Relaxed surfaces of Ti4CN2 (Cmcm)

Miller indices refer to the conventional cell with roughly a = 3.0 Å, b = 9.9 Å, c = 10.1 Å. A slab's termination, or an adsorbate's site, needn't be the most stable one. Unless it was free, the lattice is the bulk crystal's, which may come from another functional.

A (001) slab (4 C, 8 N and 16 Ti atoms), relaxed in RPBE with the first 18 atoms held:
28
Lattice="3.0274 0 0 0 9.8938 0 0 0 24.8814" pbc="T T F"
Ti 0 4.578 6.214
C 1.514 5.865 6.619
Ti 1.514 2.248 7.482
Ti 0 7.211 7.456
N 1.514 8.58 7.913
N 0 3.578 7.964
Ti 1.514 4.951 8.653
Ti 0 9.81 8.667
N 1.514 1.358 9.312
N 0 6.305 9.312
Ti 0 2.729 9.851
Ti 1.514 7.676 9.851
Ti 1.514 0.501 11.191
C 1.514 3.938 11.191
Ti 0 5.448 11.191
C 0 8.885 11.191
Ti 0 2.729 12.53
Ti 1.514 7.676 12.53
N 1.514 1.399 13.088
N 0 6.327 13.097
Ti 0 0.027 13.735
Ti 1.514 4.882 13.724
N 1.514 8.547 14.416
N 0 3.651 14.472
Ti 1.514 2.291 14.939
Ti 0 7.226 14.914
C 0 0.941 15.771
Ti 1.514 9.546 16.172

A (001) slab with N added as an adsorbate (8 C, 17 N and 32 Ti atoms), relaxed in RPBE with the first 36 atoms held:
57
Lattice="6.0548 0 0 0 9.8938 0 0 0 24.8814" pbc="T T F"
Ti 0 4.578 6.214
Ti 3.027 4.578 6.214
C 1.514 5.865 6.619
C 4.541 5.865 6.619
Ti 1.514 2.248 7.482
Ti 4.541 2.248 7.482
Ti 0 7.211 7.456
Ti 3.027 7.211 7.456
N 1.514 8.58 7.913
N 4.541 8.58 7.913
N 0 3.578 7.964
N 3.027 3.578 7.964
Ti 1.514 4.951 8.653
Ti 4.541 4.951 8.653
Ti 0 9.81 8.667
Ti 3.027 9.81 8.667
N 1.514 1.358 9.312
N 4.541 1.358 9.312
N 0 6.305 9.312
N 3.027 6.305 9.312
Ti 0 2.729 9.851
Ti 3.027 2.729 9.851
Ti 1.514 7.676 9.851
Ti 4.541 7.676 9.851
Ti 1.514 0.501 11.191
Ti 4.541 0.501 11.191
C 1.514 3.938 11.191
C 4.541 3.938 11.191
Ti 0 5.448 11.191
Ti 3.027 5.448 11.191
C 0 8.885 11.191
C 3.027 8.885 11.191
Ti 0 2.729 12.53
Ti 3.027 2.729 12.53
Ti 1.514 7.676 12.53
Ti 4.541 7.676 12.53
N 1.518 1.403 13.093
N 4.537 1.403 13.093
N 0 6.309 13.104
N 3.027 6.322 13.093
Ti 0 0.024 13.701
Ti 3.027 0.044 13.736
Ti 1.502 4.903 13.747
Ti 4.553 4.903 13.747
N 1.509 8.556 14.405
N 4.546 8.556 14.405
N 0 3.646 14.475
N 3.027 3.643 14.456
Ti 3.027 7.226 14.857
Ti 1.53 2.267 14.955
Ti 4.524 2.267 14.955
Ti 0 7.293 15.109
C 0 0.952 15.718
C 3.027 0.934 15.8
Ti 1.427 9.493 16.21
Ti 4.628 9.493 16.21
N 0 8.25 16.793

A (001) slab with N added as an adsorbate (8 C, 17 N and 32 Ti atoms), relaxed in RPBE with the first 36 atoms held:
57
Lattice="6.0548 0 0 0 9.8938 0 0 0 24.8814" pbc="T T F"
Ti 0 4.578 6.214
Ti 3.027 4.578 6.214
C 1.514 5.865 6.619
C 4.541 5.865 6.619
Ti 1.514 2.248 7.482
Ti 4.541 2.248 7.482
Ti 0 7.211 7.456
Ti 3.027 7.211 7.456
N 1.514 8.58 7.913
N 4.541 8.58 7.913
N 0 3.578 7.964
N 3.027 3.578 7.964
Ti 1.514 4.951 8.653
Ti 4.541 4.951 8.653
Ti 0 9.81 8.667
Ti 3.027 9.81 8.667
N 1.514 1.358 9.312
N 4.541 1.358 9.312
N 0 6.305 9.312
N 3.027 6.305 9.312
Ti 0 2.729 9.851
Ti 3.027 2.729 9.851
Ti 1.514 7.676 9.851
Ti 4.541 7.676 9.851
Ti 1.514 0.501 11.191
Ti 4.541 0.501 11.191
C 1.514 3.938 11.191
C 4.541 3.938 11.191
Ti 0 5.448 11.191
Ti 3.027 5.448 11.191
C 0 8.885 11.191
C 3.027 8.885 11.191
Ti 0 2.729 12.53
Ti 3.027 2.729 12.53
Ti 1.514 7.676 12.53
Ti 4.541 7.676 12.53
N 1.514 1.393 13.076
N 4.541 1.404 13.081
N 0.008 6.326 13.114
N 3.019 6.326 13.114
Ti 1.514 4.83 13.644
Ti 3.047 0.046 13.732
Ti 6.035 0.046 13.732
Ti 4.541 4.89 13.713
N 1.514 8.645 14.243
N 4.541 8.564 14.413
N 0.001 3.644 14.472
N 3.026 3.644 14.472
Ti 1.514 2.249 14.947
Ti 4.541 2.297 14.939
Ti 0.069 7.262 14.991
Ti 2.959 7.262 14.991
C 3.036 0.915 15.779
C 6.047 0.915 15.779
Ti 1.514 9.391 16.149
Ti 4.541 9.582 16.164
N 1.514 7.367 16.34

A (001) slab (8 C, 16 N and 32 Ti atoms), relaxed in RPBE with the first 36 atoms held:
56
Lattice="6.0548 0 0 0 9.8938 0 0 0 24.8814" pbc="T T F"
Ti 0 4.578 6.214
Ti 3.027 4.578 6.214
C 1.514 5.865 6.619
C 4.541 5.865 6.619
Ti 1.514 2.248 7.482
Ti 4.541 2.248 7.482
Ti 0 7.211 7.456
Ti 3.027 7.211 7.456
N 1.514 8.58 7.913
N 4.541 8.58 7.913
N 0 3.578 7.964
N 3.027 3.578 7.964
Ti 1.514 4.951 8.653
Ti 4.541 4.951 8.653
Ti 0 9.81 8.667
Ti 3.027 9.81 8.667
N 1.514 1.358 9.312
N 4.541 1.358 9.312
N 0 6.305 9.312
N 3.027 6.305 9.312
Ti 0 2.729 9.851
Ti 3.027 2.729 9.851
Ti 1.514 7.676 9.851
Ti 4.541 7.676 9.851
Ti 1.514 0.501 11.191
Ti 4.541 0.501 11.191
C 1.514 3.938 11.191
C 4.541 3.938 11.191
Ti 0 5.448 11.191
Ti 3.027 5.448 11.191
C 0 8.885 11.191
C 3.027 8.885 11.191
Ti 0 2.729 12.53
Ti 3.027 2.729 12.53
Ti 1.514 7.676 12.53
Ti 4.541 7.676 12.53
N 1.514 1.4 13.088
N 4.541 1.4 13.088
N 0 6.326 13.097
N 3.027 6.326 13.096
Ti 0 0.029 13.736
Ti 3.027 0.03 13.736
Ti 1.514 4.883 13.72
Ti 4.541 4.883 13.72
N 1.514 8.548 14.416
N 4.541 8.548 14.416
N 0 3.652 14.472
N 3.027 3.653 14.473
Ti 1.513 2.292 14.939
Ti 4.542 2.292 14.939
Ti 0 7.228 14.913
Ti 3.027 7.228 14.913
C 0 0.942 15.771
C 3.027 0.942 15.771
Ti 1.514 9.548 16.172
Ti 4.541 9.549 16.172

A (001) slab (4 C, 8 N and 16 Ti atoms), relaxed in r2SCAN with the first 18 atoms held:
28
Lattice="2.9987 0 0 0 9.8008 0 0 0 24.7833" pbc="T T F"
Ti 0 5.278 6.209
C 1.499 4 6.623
Ti 0 2.658 7.439
Ti 1.499 7.583 7.463
N 1.499 1.303 7.901
N 0 6.258 7.947
Ti 0 0.078 8.638
Ti 1.499 4.902 8.637
N 0 3.553 9.28
N 1.499 8.454 9.28
Ti 1.499 2.193 9.818
Ti 0 7.094 9.818
C 0 0.992 11.142
Ti 0 4.394 11.142
C 1.499 5.892 11.142
Ti 1.499 9.295 11.142
Ti 1.499 2.193 12.466
Ti 0 7.094 12.466
N 0 3.532 13.031
N 1.499 8.411 13.026
Ti 1.499 4.96 13.657
Ti 0 9.779 13.653
N 1.499 1.336 14.336
N 0 6.187 14.386
Ti 0 2.653 14.835
Ti 1.499 7.532 14.86
C 0 8.879 15.668
Ti 1.499 0.358 16.079

A (001) slab with H added as an adsorbate (8 C, 1 H, 16 N and 32 Ti atoms), relaxed in r2SCAN with the first 36 atoms held:
57
Lattice="5.9974 0 0 0 9.8008 0 0 0 24.7833" pbc="T T F"
Ti 0 5.278 6.209
Ti 2.999 5.278 6.209
C 1.499 4 6.623
C 4.498 4 6.623
Ti 0 2.658 7.439
Ti 2.999 2.658 7.439
Ti 1.499 7.583 7.463
Ti 4.498 7.583 7.463
N 1.499 1.303 7.901
N 4.498 1.303 7.901
N 0 6.258 7.947
N 2.999 6.258 7.947
Ti 0 0.078 8.638
Ti 2.999 0.078 8.638
Ti 1.499 4.902 8.637
Ti 4.498 4.902 8.637
N 0 3.553 9.28
N 2.999 3.553 9.28
N 1.499 8.454 9.28
N 4.498 8.454 9.28
Ti 1.499 2.193 9.818
Ti 4.498 2.193 9.818
Ti 0 7.094 9.818
Ti 2.999 7.094 9.818
C 0 0.992 11.142
C 2.999 0.992 11.142
Ti 0 4.394 11.142
Ti 2.999 4.394 11.142
C 1.499 5.892 11.142
C 4.498 5.892 11.142
Ti 1.499 9.295 11.142
Ti 4.498 9.295 11.142
Ti 1.499 2.193 12.466
Ti 4.498 2.193 12.466
Ti 0 7.094 12.466
Ti 2.999 7.094 12.466
N 0 3.545 13.023
N 2.999 3.535 13.028
N 1.5 8.409 13.026
N 4.498 8.408 13.026
Ti 0 9.779 13.638
Ti 1.497 4.95 13.676
Ti 4.5 4.95 13.676
Ti 2.999 9.771 13.652
N 1.503 1.333 14.323
N 4.495 1.333 14.323
N 0 6.192 14.386
N 2.999 6.184 14.381
Ti 0.001 2.633 14.847
Ti 2.999 2.654 14.825
Ti 1.506 7.544 14.867
Ti 4.491 7.544 14.867
C 0 8.874 15.657
C 2.999 8.866 15.689
Ti 1.492 0.368 16.066
Ti 4.506 0.369 16.066
H 0.001 1.624 16.592

A (001) slab with H added as an adsorbate (8 C, 1 H, 16 N and 32 Ti atoms), relaxed in r2SCAN with the first 36 atoms held:
57
Lattice="5.9974 0 0 0 9.8008 0 0 0 24.7833" pbc="T T F"
Ti 0 5.278 6.209
Ti 2.999 5.278 6.209
C 1.499 4 6.623
C 4.498 4 6.623
Ti 0 2.658 7.439
Ti 2.999 2.658 7.439
Ti 1.499 7.583 7.463
Ti 4.498 7.583 7.463
N 1.499 1.303 7.901
N 4.498 1.303 7.901
N 0 6.258 7.947
N 2.999 6.258 7.947
Ti 0 0.078 8.638
Ti 2.999 0.078 8.638
Ti 1.499 4.902 8.637
Ti 4.498 4.902 8.637
N 0 3.553 9.28
N 2.999 3.553 9.28
N 1.499 8.454 9.28
N 4.498 8.454 9.28
Ti 1.499 2.193 9.818
Ti 4.498 2.193 9.818
Ti 0 7.094 9.818
Ti 2.999 7.094 9.818
C 0 0.992 11.142
C 2.999 0.992 11.142
Ti 0 4.394 11.142
Ti 2.999 4.394 11.142
C 1.499 5.892 11.142
C 4.498 5.892 11.142
Ti 1.499 9.295 11.142
Ti 4.498 9.295 11.142
Ti 1.499 2.193 12.466
Ti 4.498 2.193 12.466
Ti 0 7.094 12.466
Ti 2.999 7.094 12.466
N 3 3.534 13.038
N 5.996 3.534 13.038
N 1.499 8.406 13.025
N 4.498 8.403 13.023
Ti 1.499 4.969 13.646
Ti 3.011 9.769 13.635
Ti 5.985 9.769 13.635
Ti 4.498 4.95 13.673
N 1.499 1.298 14.255
N 4.498 1.344 14.34
N 0.002 6.189 14.389
N 2.996 6.189 14.389
Ti 0.033 2.627 14.859
Ti 2.966 2.627 14.859
Ti 1.499 7.548 14.864
Ti 4.498 7.539 14.864
C -0.001 8.888 15.673
C 2.999 8.888 15.673
Ti 1.499 0.416 16.034
Ti 4.498 0.353 16.075
H 1.499 2.523 16.268

A (001) slab with S added as an adsorbate (8 C, 16 N, 1 S and 32 Ti atoms), relaxed in r2SCAN with the first 36 atoms held:
57
Lattice="5.9974 0 0 0 9.8008 0 0 0 24.7833" pbc="T T F"
Ti 0 5.278 6.209
Ti 2.999 5.278 6.209
C 1.499 4 6.623
C 4.498 4 6.623
Ti 0 2.658 7.439
Ti 2.999 2.658 7.439
Ti 1.499 7.583 7.463
Ti 4.498 7.583 7.463
N 1.499 1.303 7.901
N 4.498 1.303 7.901
N 0 6.258 7.947
N 2.999 6.258 7.947
Ti 0 0.078 8.638
Ti 2.999 0.078 8.638
Ti 1.499 4.902 8.637
Ti 4.498 4.902 8.637
N 0 3.553 9.28
N 2.999 3.553 9.28
N 1.499 8.454 9.28
N 4.498 8.454 9.28
Ti 1.499 2.193 9.818
Ti 4.498 2.193 9.818
Ti 0 7.094 9.818
Ti 2.999 7.094 9.818
C 0 0.992 11.142
C 2.999 0.992 11.142
Ti 0 4.394 11.142
Ti 2.999 4.394 11.142
C 1.499 5.892 11.142
C 4.498 5.892 11.142
Ti 1.499 9.295 11.142
Ti 4.498 9.295 11.142
Ti 1.499 2.193 12.466
Ti 4.498 2.193 12.466
Ti 0 7.094 12.466
Ti 2.999 7.094 12.466
N 0 3.532 13.029
N 2.999 3.556 13.021
N 1.499 8.411 13.029
N 4.499 8.411 13.029
Ti 0 9.778 13.648
Ti 1.501 4.954 13.666
Ti 4.497 4.954 13.666
Ti 2.999 9.793 13.653
N 1.502 1.342 14.346
N 4.496 1.342 14.346
N 0 6.189 14.368
N 2.999 6.191 14.388
Ti 0 2.67 14.802
Ti 2.999 2.662 14.881
Ti 1.489 7.544 14.868
Ti 4.509 7.544 14.868
C 2.999 8.875 15.623
C 0 8.851 15.709
Ti 1.521 0.359 16.098
Ti 4.476 0.359 16.098
S 2.999 1.931 17.234

A (001) slab with S added as an adsorbate (8 C, 16 N, 1 S and 32 Ti atoms), relaxed in r2SCAN with the first 36 atoms held:
57
Lattice="5.9974 0 0 0 9.8008 0 0 0 24.7833" pbc="T T F"
Ti 0 5.278 6.209
Ti 2.999 5.278 6.209
C 1.499 4 6.623
C 4.498 4 6.623
Ti 0 2.658 7.439
Ti 2.999 2.658 7.439
Ti 1.499 7.583 7.463
Ti 4.498 7.583 7.463
N 1.499 1.303 7.901
N 4.498 1.303 7.901
N 0 6.258 7.947
N 2.999 6.258 7.947
Ti 0 0.078 8.638
Ti 2.999 0.078 8.638
Ti 1.499 4.902 8.637
Ti 4.498 4.902 8.637
N 0 3.553 9.28
N 2.999 3.553 9.28
N 1.499 8.454 9.28
N 4.498 8.454 9.28
Ti 1.499 2.193 9.818
Ti 4.498 2.193 9.818
Ti 0 7.094 9.818
Ti 2.999 7.094 9.818
C 0 0.992 11.142
C 2.999 0.992 11.142
Ti 0 4.394 11.142
Ti 2.999 4.394 11.142
C 1.499 5.892 11.142
C 4.498 5.892 11.142
Ti 1.499 9.295 11.142
Ti 4.498 9.295 11.142
Ti 1.499 2.193 12.466
Ti 4.498 2.193 12.466
Ti 0 7.094 12.466
Ti 2.999 7.094 12.466
N 0.002 3.538 13.022
N 2.997 3.538 13.022
N 1.499 8.415 13.022
N 4.498 8.412 13.023
Ti 1.499 5 13.602
Ti 4.498 4.959 13.645
Ti 3.014 9.775 13.643
Ti 5.982 9.775 13.643
N 1.499 1.303 14.258
N 4.498 1.343 14.357
N 0.002 6.184 14.386
N 2.997 6.184 14.386
Ti 0.018 2.653 14.846
Ti 2.98 2.653 14.846
Ti 1.499 7.547 14.862
Ti 4.498 7.524 14.854
C 3.01 8.879 15.68
C 5.986 8.879 15.68
Ti 1.499 0.39 16.039
Ti 4.498 0.312 16.084
S 1.499 2.632 16.878

A (001) slab (8 C, 16 N and 32 Ti atoms), relaxed in r2SCAN with the first 36 atoms held:
56
Lattice="5.9974 0 0 0 9.8008 0 0 0 24.7833" pbc="T T F"
Ti 0 5.278 6.209
Ti 2.999 5.278 6.209
C 1.499 4 6.623
C 4.498 4 6.623
Ti 0 2.658 7.439
Ti 2.999 2.658 7.439
Ti 1.499 7.583 7.463
Ti 4.498 7.583 7.463
N 1.499 1.303 7.901
N 4.498 1.303 7.901
N 0 6.258 7.947
N 2.999 6.258 7.947
Ti 0 0.078 8.638
Ti 2.999 0.078 8.638
Ti 1.499 4.902 8.637
Ti 4.498 4.902 8.637
N 0 3.553 9.28
N 2.999 3.553 9.28
N 1.499 8.454 9.28
N 4.498 8.454 9.28
Ti 1.499 2.193 9.818
Ti 4.498 2.193 9.818
Ti 0 7.094 9.818
Ti 2.999 7.094 9.818
C 0 0.992 11.142
C 2.999 0.992 11.142
Ti 0 4.394 11.142
Ti 2.999 4.394 11.142
C 1.499 5.892 11.142
C 4.498 5.892 11.142
Ti 1.499 9.295 11.142
Ti 4.498 9.295 11.142
Ti 1.499 2.193 12.466
Ti 4.498 2.193 12.466
Ti 0 7.094 12.466
Ti 2.999 7.094 12.466
N 0 3.534 13.03
N 2.999 3.534 13.03
N 1.5 8.411 13.027
N 4.498 8.411 13.027
Ti 1.499 4.961 13.656
Ti 4.498 4.961 13.656
Ti 0 9.779 13.653
Ti 2.999 9.78 13.652
N 1.499 1.336 14.337
N 4.498 1.336 14.337
N 0 6.188 14.387
N 2.999 6.188 14.387
Ti 0 2.654 14.834
Ti 2.999 2.654 14.834
Ti 1.499 7.533 14.861
Ti 4.498 7.533 14.861
C 0 8.879 15.668
C 2.999 8.88 15.668
Ti 1.499 0.359 16.079
Ti 4.498 0.359 16.079

A (001) slab (8 C, 16 N and 32 Ti atoms), relaxed in HSE06+D4 with the first 36 atoms held:
56
Lattice="5.9974 0 0 0 9.8008 0 0 0 24.7833" pbc="T T F"
Ti 0 5.278 6.209
Ti 2.999 5.278 6.209
C 1.499 4 6.623
C 4.498 4 6.623
Ti 0 2.658 7.439
Ti 2.999 2.658 7.439
Ti 1.499 7.583 7.463
Ti 4.498 7.583 7.463
N 1.499 1.303 7.901
N 4.498 1.303 7.901
N 0 6.258 7.947
N 2.999 6.258 7.947
Ti 0 0.078 8.638
Ti 2.999 0.078 8.638
Ti 1.499 4.902 8.637
Ti 4.498 4.902 8.637
N 0 3.553 9.28
N 2.999 3.553 9.28
N 1.499 8.454 9.28
N 4.498 8.454 9.28
Ti 1.499 2.193 9.818
Ti 4.498 2.193 9.818
Ti 0 7.094 9.818
Ti 2.999 7.094 9.818
C 0 0.992 11.142
C 2.999 0.992 11.142
Ti 0 4.394 11.142
Ti 2.999 4.394 11.142
C 1.499 5.892 11.142
C 4.498 5.892 11.142
Ti 1.499 9.295 11.142
Ti 4.498 9.295 11.142
Ti 1.499 2.193 12.466
Ti 4.498 2.193 12.466
Ti 0 7.094 12.466
Ti 2.999 7.094 12.466
N 0 3.534 13.011
N 2.999 3.534 13.011
N 1.499 8.416 12.993
N 4.498 8.416 12.993
Ti 1.499 4.985 13.621
Ti 4.498 4.985 13.621
Ti 0 9.799 13.605
Ti 2.999 9.799 13.605
N 1.499 1.334 14.291
N 4.498 1.334 14.291
N 0 6.193 14.356
N 2.999 6.193 14.356
Ti 0 2.661 14.786
Ti 2.999 2.661 14.786
Ti 1.499 7.546 14.81
Ti 4.498 7.546 14.81
C 0 8.886 15.603
C 2.999 8.886 15.603
Ti 1.499 0.355 16.005
Ti 4.498 0.355 16.005

A (001) slab with H added as an adsorbate (8 C, 1 H, 16 N and 32 Ti atoms), relaxed in HSE06+D4 with the first 36 atoms held:
57
Lattice="5.9974 0 0 0 9.8008 0 0 0 24.7833" pbc="T T F"
Ti 0 5.278 6.209
Ti 2.999 5.278 6.209
C 1.499 4 6.623
C 4.498 4 6.623
Ti 0 2.658 7.439
Ti 2.999 2.658 7.439
Ti 1.499 7.583 7.463
Ti 4.498 7.583 7.463
N 1.499 1.303 7.901
N 4.498 1.303 7.901
N 0 6.258 7.947
N 2.999 6.258 7.947
Ti 0 0.078 8.638
Ti 2.999 0.078 8.638
Ti 1.499 4.902 8.637
Ti 4.498 4.902 8.637
N 0 3.553 9.28
N 2.999 3.553 9.28
N 1.499 8.454 9.28
N 4.498 8.454 9.28
Ti 1.499 2.193 9.818
Ti 4.498 2.193 9.818
Ti 0 7.094 9.818
Ti 2.999 7.094 9.818
C 0 0.992 11.142
C 2.999 0.992 11.142
Ti 0 4.394 11.142
Ti 2.999 4.394 11.142
C 1.499 5.892 11.142
C 4.498 5.892 11.142
Ti 1.499 9.295 11.142
Ti 4.498 9.295 11.142
Ti 1.499 2.193 12.466
Ti 4.498 2.193 12.466
Ti 0 7.094 12.466
Ti 2.999 7.094 12.466
N 0 3.547 13.003
N 2.999 3.535 13.011
N 1.499 8.412 12.992
N 4.498 8.412 12.992
Ti 1.5 4.972 13.641
Ti 4.497 4.972 13.641
Ti 0 9.799 13.589
Ti 2.999 9.792 13.597
N 1.505 1.331 14.279
N 4.493 1.331 14.279
N 2.999 6.19 14.348
N 0 6.197 14.355
Ti 0.001 2.638 14.794
Ti 2.999 2.654 14.783
Ti 1.508 7.56 14.818
Ti 4.489 7.56 14.818
C 0 8.883 15.591
C 2.999 8.871 15.621
Ti 1.497 0.365 15.991
Ti 4.501 0.366 15.991
H 0.001 1.608 16.529

A (001) slab with S added as an adsorbate (8 C, 16 N, 1 S and 32 Ti atoms), relaxed in HSE06+D4 with the first 36 atoms held:
57
Lattice="5.9974 0 0 0 9.8008 0 0 0 24.7833" pbc="T T F"
Ti 0 5.278 6.209
Ti 2.999 5.278 6.209
C 1.499 4 6.623
C 4.498 4 6.623
Ti 0 2.658 7.439
Ti 2.999 2.658 7.439
Ti 1.499 7.583 7.463
Ti 4.498 7.583 7.463
N 1.499 1.303 7.901
N 4.498 1.303 7.901
N 0 6.258 7.947
N 2.999 6.258 7.947
Ti 0 0.078 8.638
Ti 2.999 0.078 8.638
Ti 1.499 4.902 8.637
Ti 4.498 4.902 8.637
N 0 3.553 9.28
N 2.999 3.553 9.28
N 1.499 8.454 9.28
N 4.498 8.454 9.28
Ti 1.499 2.193 9.818
Ti 4.498 2.193 9.818
Ti 0 7.094 9.818
Ti 2.999 7.094 9.818
C 0 0.992 11.142
C 2.999 0.992 11.142
Ti 0 4.394 11.142
Ti 2.999 4.394 11.142
C 1.499 5.892 11.142
C 4.498 5.892 11.142
Ti 1.499 9.295 11.142
Ti 4.498 9.295 11.142
Ti 1.499 2.193 12.466
Ti 4.498 2.193 12.466
Ti 0 7.094 12.466
Ti 2.999 7.094 12.466
N 0 3.531 13.012
N 2.999 3.563 12.999
N 1.501 8.416 12.994
N 4.497 8.416 12.994
Ti 2.999 0.016 13.606
Ti 1.499 4.979 13.632
Ti 4.499 4.979 13.632
Ti 0 9.793 13.586
N 1.503 1.341 14.301
N 4.495 1.341 14.301
N 0 6.197 14.335
N 2.999 6.197 14.363
Ti 0 2.668 14.75
Ti 2.999 2.666 14.836
Ti 1.488 7.559 14.817
Ti 4.509 7.559 14.817
C 0 8.859 15.647
C 2.999 8.888 15.555
Ti 1.519 0.355 16.02
Ti 4.479 0.355 16.021
S 2.999 1.929 17.153

A (001) slab (4 C, 8 N and 16 Ti atoms), relaxed in RPBE with the first 16 atoms held:
28
Lattice="3.0274 0 0 0 9.8938 0 0 0 24.8814" pbc="T T F"
Ti 0 4.578 6.214
C 1.514 5.865 6.619
Ti 1.514 2.248 7.481
Ti 0 7.211 7.456
N 1.514 8.579 7.913
N 0 3.578 7.964
Ti 1.514 4.951 8.652
Ti 0 9.81 8.667
N 1.514 1.358 9.312
N 0 6.305 9.312
Ti 0 2.729 9.851
Ti 1.514 7.676 9.851
Ti 1.514 0.501 11.191
C 1.514 3.938 11.191
Ti 0 5.448 11.191
C 0 8.885 11.191
Ti 0 2.734 12.511
Ti 1.514 7.638 12.526
N 1.514 1.392 13.078
N 0 6.31 13.101
Ti 0 0.012 13.72
Ti 1.514 4.866 13.72
N 1.514 8.534 14.404
N 0 3.635 14.464
Ti 1.514 2.277 14.925
Ti 0 7.218 14.913
C 0 0.926 15.757
Ti 1.514 9.534 16.16

A (001) slab with H added as an adsorbate (8 C, 1 H, 16 N and 32 Ti atoms), relaxed in RPBE with the first 32 atoms held:
57
Lattice="6.0548 0 0 0 9.8938 0 0 0 24.8814" pbc="T T F"
Ti 0 4.578 6.214
Ti 3.027 4.578 6.214
C 1.514 5.865 6.619
C 4.541 5.865 6.619
Ti 1.514 2.248 7.481
Ti 4.541 2.248 7.481
Ti 0 7.211 7.456
Ti 3.027 7.211 7.456
N 1.514 8.579 7.913
N 4.541 8.579 7.913
N 0 3.578 7.964
N 3.027 3.578 7.964
Ti 1.514 4.951 8.652
Ti 4.541 4.951 8.652
Ti 0 9.81 8.667
Ti 3.027 9.81 8.667
N 1.514 1.358 9.312
N 4.541 1.358 9.312
N 0 6.305 9.312
N 3.027 6.305 9.312
Ti 0 2.729 9.851
Ti 3.027 2.729 9.851
Ti 1.514 7.676 9.851
Ti 4.541 7.676 9.851
Ti 1.514 0.501 11.191
Ti 4.541 0.501 11.191
C 1.514 3.938 11.191
C 4.541 3.938 11.191
Ti 0 5.448 11.191
Ti 3.027 5.448 11.191
C 0 8.885 11.191
C 3.027 8.885 11.191
Ti 0 2.739 12.517
Ti 3.028 2.738 12.511
Ti 1.507 7.638 12.524
Ti 4.548 7.638 12.524
N 1.515 1.398 13.078
N 4.541 1.398 13.078
N 0 6.298 13.095
N 3.028 6.31 13.095
Ti 0 0.016 13.705
Ti 3.028 0.023 13.72
Ti 1.512 4.88 13.742
Ti 4.543 4.88 13.741
N 1.519 8.54 14.388
N 4.537 8.539 14.388
N 0 3.634 14.468
N 3.028 3.642 14.464
Ti 1.522 2.267 14.934
Ti 4.534 2.267 14.934
Ti 0.001 7.245 14.927
Ti 3.028 7.216 14.899
C 0 0.934 15.744
C 3.028 0.939 15.777
Ti 1.503 9.524 16.145
Ti 4.553 9.523 16.146
H 0.003 8.245 16.695

A (001) slab with H added as an adsorbate (8 C, 1 H, 16 N and 32 Ti atoms), relaxed in RPBE with the first 32 atoms held:
57
Lattice="6.0548 0 0 0 9.8938 0 0 0 24.8814" pbc="T T F"
Ti 0 4.578 6.214
Ti 3.027 4.578 6.214
C 1.514 5.865 6.619
C 4.541 5.865 6.619
Ti 1.514 2.248 7.481
Ti 4.541 2.248 7.481
Ti 0 7.211 7.456
Ti 3.027 7.211 7.456
N 1.514 8.579 7.913
N 4.541 8.579 7.913
N 0 3.578 7.964
N 3.027 3.578 7.964
Ti 1.514 4.951 8.652
Ti 4.541 4.951 8.652
Ti 0 9.81 8.667
Ti 3.027 9.81 8.667
N 1.514 1.358 9.312
N 4.541 1.358 9.312
N 0 6.305 9.312
N 3.027 6.305 9.312
Ti 0 2.729 9.851
Ti 3.027 2.729 9.851
Ti 1.514 7.676 9.851
Ti 4.541 7.676 9.851
Ti 1.514 0.501 11.191
Ti 4.541 0.501 11.191
C 1.514 3.938 11.191
C 4.541 3.938 11.191
Ti 0 5.448 11.191
Ti 3.027 5.448 11.191
C 0 8.885 11.191
C 3.027 8.885 11.191
Ti 3.032 2.734 12.512
Ti 6.05 2.734 12.512
Ti 1.514 7.633 12.511
Ti 4.541 7.634 12.533
N 1.514 1.396 13.076
N 4.541 1.398 13.076
N 3.028 6.307 13.109
N 6.054 6.307 13.109
Ti 3.04 0.019 13.703
Ti 6.042 0.019 13.703
Ti 1.514 4.854 13.704
Ti 4.541 4.872 13.733
N 1.514 8.567 14.316
N 4.541 8.522 14.412
N 0.002 3.632 14.469
N 3.025 3.632 14.469
Ti 1.514 2.261 14.929
Ti 4.541 2.27 14.931
Ti 0.037 7.239 14.934
Ti 2.991 7.239 14.934
C 0.001 0.914 15.76
C 3.027 0.914 15.76
Ti 1.514 9.474 16.111
Ti 4.541 9.537 16.157
H 1.514 7.344 16.368

A (001) slab with S added as an adsorbate (8 C, 16 N, 1 S and 32 Ti atoms), relaxed in RPBE with the first 32 atoms held:
57
Lattice="6.0548 0 0 0 9.8938 0 0 0 24.8814" pbc="T T F"
Ti 0 4.578 6.214
Ti 3.027 4.578 6.214
C 1.514 5.865 6.619
C 4.541 5.865 6.619
Ti 1.514 2.248 7.481
Ti 4.541 2.248 7.481
Ti 0 7.211 7.456
Ti 3.027 7.211 7.456
N 1.514 8.579 7.913
N 4.541 8.579 7.913
N 0 3.578 7.964
N 3.027 3.578 7.964
Ti 1.514 4.951 8.652
Ti 4.541 4.951 8.652
Ti 0 9.81 8.667
Ti 3.027 9.81 8.667
N 1.514 1.358 9.312
N 4.541 1.358 9.312
N 0 6.305 9.312
N 3.027 6.305 9.312
Ti 0 2.729 9.851
Ti 3.027 2.729 9.851
Ti 1.514 7.676 9.851
Ti 4.541 7.676 9.851
Ti 1.514 0.501 11.191
Ti 4.541 0.501 11.191
C 1.514 3.938 11.191
C 4.541 3.938 11.191
Ti 0 5.448 11.191
Ti 3.027 5.448 11.191
C 0 8.885 11.191
C 3.027 8.885 11.191
Ti 0.001 2.734 12.504
Ti 3.028 2.733 12.514
Ti 1.526 7.643 12.523
Ti 4.53 7.643 12.523
N 1.513 1.392 13.079
N 4.543 1.392 13.079
N 0 6.315 13.095
N 3.028 6.29 13.092
Ti 0 0.015 13.717
Ti 3.028 0.001 13.719
Ti 1.516 4.872 13.723
Ti 4.54 4.872 13.723
N 0 3.636 14.447
N 1.514 8.53 14.409
N 4.542 8.53 14.409
N 3.028 3.635 14.468
Ti 1.502 2.267 14.932
Ti 4.554 2.267 14.932
Ti 0 7.199 14.875
Ti 3.028 7.219 14.965
C 3.028 0.934 15.712
C 0.001 0.951 15.796
Ti 1.542 9.533 16.178
Ti 4.514 9.533 16.178
S 3.028 7.941 17.34
